Relaxed crystal structures

EuHfIr2Pt4 (I4/mmm), relaxed in r2SCAN:
{"group": "I4/mmm", "cell": {"a": 5.683, "c": 8.161}, "sites": [["Eu", "2a", 0, 0, 0], ["Hf", "2b", 0, 0, 0.5], ["Ir", "4c", 0, 0.5, 0], ["Pt", "8f", 0.25, 0.25, 0.25]]}

EuMo2Al4 (I4/mmm), relaxed in r2SCAN:
{"group": "I4/mmm", "cell": {"a": 6.803, "c": 5.327}, "sites": [["Eu", "2a", 0, 0, 0], ["Mo", "4d", 0, 0.5, 0.25], ["Al", "8h", 0.3056, 0.3056, 0]]}

EuRe2Al4 (I4/mmm), relaxed in r2SCAN:
{"group": "I4/mmm", "cell": {"a": 6.662, "c": 5.263}, "sites": [["Eu", "2a", 0, 0, 0], ["Re", "4d", 0, 0.5, 0.25], ["Al", "8h", 0.3052, 0.3052, 0]]}
